Relaxed surfaces of VGaTi4O12 (Cmm2)

Miller indices refer to the conventional cell with roughly a = 6.5 Å, b = 6.5 Å, c = 8.8 Å. A slab's termination, or an adsorbate's site, needn't be the most stable one. Unless it was free, the lattice is the bulk crystal's, which may come from another functional.

A (110) slab (3 Ga, 36 O, 12 Ti and 3 V atoms), relaxed in r2SCAN+rVV10 with the first 24 atoms held:
54
Lattice="4.5595 0 0 0 8.79 0 0 0 27.9186" pbc="T T F"
O 3.162 2.881 11.43
O 3.157 5.869 11.425
O 3.181 8.788 11.45
O 0.861 1.358 11.936
O 0.887 4.355 11.909
O 0.863 7.421 11.933
Ti 4.539 2.982 12.813
Ga 4.539 5.87 12.813
V 4.539 8.786 12.813
O 3.657 1.358 13.691
O 3.631 4.355 13.717
O 3.654 7.421 13.694
O 1.356 2.881 14.197
O 1.361 5.869 14.202
O 1.337 8.788 14.177
Ti 2.248 1.452 15.093
Ti 2.248 4.415 15.093
Ti 2.248 7.305 15.093
O 3.141 2.881 15.989
O 3.136 5.869 15.985
O 3.16 8.788 16.009
O 0.84 1.358 16.495
O 0.866 4.355 16.469
O 0.843 7.421 16.493
O 0.598 1.357 7.31
O 0.575 4.389 7.321
O 0.572 7.436 7.352
Ti 0.106 2.975 8.26
V 0.171 8.786 8.28
Ga 4.535 5.859 8.368
O 3.486 1.372 9.047
O 3.48 4.348 9.098
O 3.482 7.366 9.056
O 1.305 2.9 9.647
O 1.277 8.781 9.608
O 1.305 5.873 9.714
Ti 2.372 1.473 10.521
Ti 2.253 4.429 10.517
Ti 2.326 7.28 10.541
Ti 4.553 2.963 17.387
Ga 4.516 5.856 17.394
V 0.072 8.771 17.363
O 3.561 1.393 18.241
O 3.537 4.359 18.242
O 3.553 7.373 18.235
O 1.127 8.785 18.729
O 1.167 2.873 18.838
O 1.187 5.855 18.857
Ti 2.362 1.482 19.635
Ti 2.336 4.398 19.609
Ti 2.35 7.256 19.601
O 2.884 2.918 20.599
O 2.952 5.837 20.567
O 2.663 8.768 20.622

A (010) slab (4 Ga, 48 O, 16 Ti and 4 V atoms), relaxed in r2SCAN+rVV10 with the first 30 atoms held:
72
Lattice="6.4333 0 0 0 8.79 0 0 0 26.9567" pbc="T T F"
Ti 0 1.452 11.863
O 1.265 2.881 11.863
O 5.169 2.881 11.863
Ti 3.217 2.982 11.863
Ti 0 4.415 11.863
O 1.258 5.869 11.863
Ga 3.217 5.87 11.863
O 5.175 5.869 11.863
Ti 0 7.305 11.863
O 1.293 8.788 11.863
V 3.217 8.786 11.863
O 5.141 8.788 11.863
O 3.217 1.358 13.107
O 3.217 4.355 13.144
O 3.217 7.421 13.11
O 0 1.358 13.85
O 0 4.355 13.813
O 0 7.421 13.846
Ti 3.217 1.452 15.094
O 1.952 2.881 15.094
O 4.481 2.881 15.094
Ti 0 2.982 15.094
Ti 3.217 4.415 15.094
Ga 0 5.87 15.094
O 1.959 5.869 15.094
O 4.475 5.869 15.094
Ti 3.217 7.305 15.094
V 0 8.786 15.094
O 1.924 8.788 15.094
O 4.509 8.788 15.094
O 0 1.402 7.401
O 0 4.441 7.405
O 0 7.486 7.478
V 0 0.071 8.434
O 2.006 2.933 8.443
O 4.427 2.933 8.443
O 1.998 0.032 8.459
O 4.435 0.032 8.459
Ti 0 3.079 8.456
O 2.003 5.893 8.49
O 4.431 5.893 8.49
Ti 3.217 4.429 8.742
Ga 0 5.914 8.659
Ti 3.217 1.477 8.756
Ti 3.217 7.338 8.766
O 0 1.358 9.948
O 0 4.362 9.949
O 0 7.377 9.961
O 3.217 1.404 10.586
O 3.217 4.39 10.555
O 3.217 7.383 10.586
O 0 1.404 16.37
O 0 4.39 16.402
O 0 7.383 16.371
O 3.217 1.358 17.009
O 3.217 4.362 17.008
O 3.217 7.377 16.996
Ti 0 1.477 18.201
Ti 0 4.429 18.215
Ti 0 7.338 18.19
Ga 3.217 5.914 18.298
O 1.218 0.032 18.497
O 5.215 0.032 18.497
V 3.217 0.071 18.522
O 1.211 2.933 18.514
O 5.223 2.933 18.514
Ti 3.217 3.079 18.501
O 1.214 5.893 18.467
O 5.219 5.893 18.467
O 3.217 7.486 19.478
O 3.217 1.402 19.556
O 3.217 4.441 19.552

A (100) slab (4 Ga, 48 O, 16 Ti and 4 V atoms), relaxed in r2SCAN+rVV10 with the first 30 atoms held:
72
Lattice="6.4628 0 0 0 8.79 0 0 0 26.9352" pbc="T T F"
O 1.244 1.358 11.859
O 5.219 1.358 11.859
Ti 3.231 1.452 11.859
Ti 0 2.982 11.859
O 1.281 4.355 11.859
Ti 3.231 4.415 11.859
O 5.182 4.355 11.859
Ga 0 5.87 11.859
Ti 3.231 7.305 11.859
O 1.248 7.421 11.859
O 5.215 7.421 11.859
V 0 8.786 11.859
O 3.231 2.881 13.124
O 3.231 5.869 13.117
O 3.231 8.788 13.152
O 0 2.881 13.811
O 0 5.869 13.818
O 0 8.788 13.783
O 1.987 1.358 15.076
O 4.476 1.358 15.076
Ti 0 1.452 15.076
Ti 3.231 2.982 15.076
Ti 0 4.415 15.076
O 1.95 4.355 15.076
O 4.513 4.355 15.076
Ga 3.231 5.87 15.076
Ti 0 7.305 15.076
O 1.984 7.421 15.076
O 4.479 7.421 15.076
V 3.231 8.786 15.076
O 0 2.901 7.421
O 0 5.861 7.4
O 0 8.778 7.446
O 2.043 1.341 8.453
O 4.42 1.341 8.453
Ti 0 1.466 8.488
Ti 0 4.414 8.514
O 2.019 4.362 8.456
O 4.444 4.362 8.456
Ti 0 7.287 8.509
O 2.047 7.411 8.465
O 4.416 7.411 8.465
Ti 3.231 2.958 8.729
Ga 3.231 5.862 8.722
V 3.231 8.783 8.782
O 0 5.86 9.907
O 0 2.873 9.952
O 0 8.788 10.036
O 3.231 2.891 10.541
O 3.231 8.786 10.511
O 3.231 5.87 10.601
O 0 5.87 16.335
O 0 2.891 16.394
O 0 8.786 16.424
O 3.231 8.788 16.899
O 3.231 2.873 16.983
O 3.231 5.86 17.028
Ti 0 2.958 18.207
Ga 0 5.862 18.213
V 0 8.783 18.153
Ti 3.231 1.466 18.447
Ti 3.231 4.414 18.421
Ti 3.231 7.287 18.426
O 1.188 1.341 18.482
O 5.275 1.341 18.482
O 1.213 4.362 18.479
O 5.25 4.362 18.479
O 1.185 7.411 18.471
O 5.278 7.411 18.471
O 3.231 2.901 19.514
O 3.231 5.861 19.535
O 3.231 8.778 19.489

A (110) slab (5 Ga, 60 O, 20 Ti and 5 V atoms), relaxed in r2SCAN+rVV10 with the first 36 atoms held:
90
Lattice="4.5595 0 0 0 8.79 0 0 0 37.0375" pbc="T T F"
O 1.356 2.881 14.197
O 1.361 5.869 14.202
O 1.337 8.788 14.177
Ti 2.248 1.452 15.093
Ti 2.248 4.415 15.093
Ti 2.248 7.305 15.093
O 3.141 2.881 15.989
O 3.136 5.869 15.985
O 3.16 8.788 16.009
O 0.84 1.358 16.495
O 0.866 4.355 16.469
O 0.843 7.421 16.493
Ti 4.518 2.982 17.373
Ga 4.518 5.87 17.373
V 4.518 8.786 17.373
O 3.636 1.358 18.251
O 3.61 4.355 18.277
O 3.633 7.421 18.253
O 1.316 8.788 18.736
O 1.335 2.881 18.756
O 1.34 5.869 18.761
Ti 2.228 1.452 19.653
Ti 2.228 4.415 19.653
Ti 2.228 7.305 19.653
O 3.12 2.881 20.549
O 3.115 5.869 20.544
O 3.14 8.788 20.569
O 0.845 4.355 21.028
O 0.819 1.358 21.054
O 0.822 7.421 21.052
Ti 4.497 2.982 21.932
Ga 4.497 5.87 21.932
V 4.497 8.786 21.932
O 3.615 1.358 22.81
O 3.589 4.355 22.836
O 3.613 7.421 22.813
O 0.623 1.366 7.295
O 0.556 4.398 7.304
O 0.569 7.439 7.33
V 0.17 0.006 8.241
Ti 0.084 2.987 8.248
Ga 4.525 5.856 8.357
O 3.46 1.383 8.978
O 3.46 7.356 9.015
O 3.447 4.352 9.085
O 1.266 2.907 9.642
O 1.247 8.781 9.59
O 1.27 5.881 9.723
Ti 2.388 1.469 10.472
Ti 2.221 4.43 10.518
Ti 2.354 7.29 10.502
O 3.143 0.009 11.374
O 3.14 2.882 11.398
O 3.148 5.867 11.406
O 0.83 1.348 11.931
O 0.853 4.35 11.941
O 0.824 7.438 11.951
V 0.089 0.005 12.82
Ti 4.526 2.973 12.839
Ga 4.504 5.875 12.851
O 3.626 1.364 13.689
O 3.607 4.351 13.717
O 3.615 7.416 13.692
O 1.294 2.879 23.318
O 1.301 5.871 23.326
O 1.261 8.783 23.29
Ti 2.265 1.449 24.205
Ti 2.178 4.406 24.21
Ti 2.263 7.31 24.181
O 3.066 2.882 25.104
O 3.08 5.868 25.101
O 3.057 8.782 25.111
O 0.752 1.368 25.637
O 0.801 4.352 25.63
O 0.756 7.421 25.633
Ti 4.495 2.959 26.543
Ga 4.449 5.856 26.536
V 0.048 8.769 26.499
O 3.485 1.392 27.373
O 3.458 4.361 27.372
O 3.481 7.377 27.364
O 1.073 8.786 27.871
O 1.096 2.871 27.99
O 1.119 5.859 28.008
Ti 2.296 7.256 28.738
Ti 2.308 1.483 28.777
Ti 2.272 4.404 28.751
O 2.829 2.923 29.736
O 2.904 5.836 29.701
O 2.608 8.768 29.761
